Relaxed structures from a DFT study of gaseous CH2FCHF2; name: 1,1,2-trifluoroethane

They can include metastable forms and fragments. An ion may have rearranged or come apart. Learned potentials proposed many of the starting structures.

The neutral form of the molecule with SMILES FCC(F)F (2 C, 3 F and 3 H atoms, singlet), relaxed in ωB97X-D3(BJ):
8
pbc="F F F"
F 1.335 -0.114 1.177
C 0.773 0.03 -0.076
C -0.733 -0.083 0.045
F -1.261 -0.094 -1.213
F -1.238 0.996 0.698
H 1.035 1.012 -0.478
H 1.148 -0.763 -0.727
H -1.058 -0.985 0.573

The cation of the molecule with SMILES FCC(F)F (2 C, 3 F and 3 H atoms, charge +1, doublet), relaxed in ωB97X-D3(BJ):
8
pbc="F F F"
F 1.409 0.008 1.136
C 1.001 0.051 -0.088
C -0.969 -0.087 0.049
F -1.337 -0.056 -1.18
F -1.287 0.953 0.727
H 1.017 1.043 -0.545
H 1.178 -0.859 -0.667
H -1.012 -1.053 0.567

The anion of the molecule with SMILES FCC(F)F (2 C, 3 F and 3 H atoms, charge -1, doublet), relaxed in ωB97X-D3(BJ):
8
pbc="F F F"
F 0.572 -0.177 2.472
C 0.571 0.015 -0.963
C -0.52 0.034 0.024
F -1.415 -1.002 -0.239
F -1.261 1.207 -0.11
H 1.156 0.918 -1.092
H 1.027 -0.939 -1.199
H -0.131 -0.055 1.107
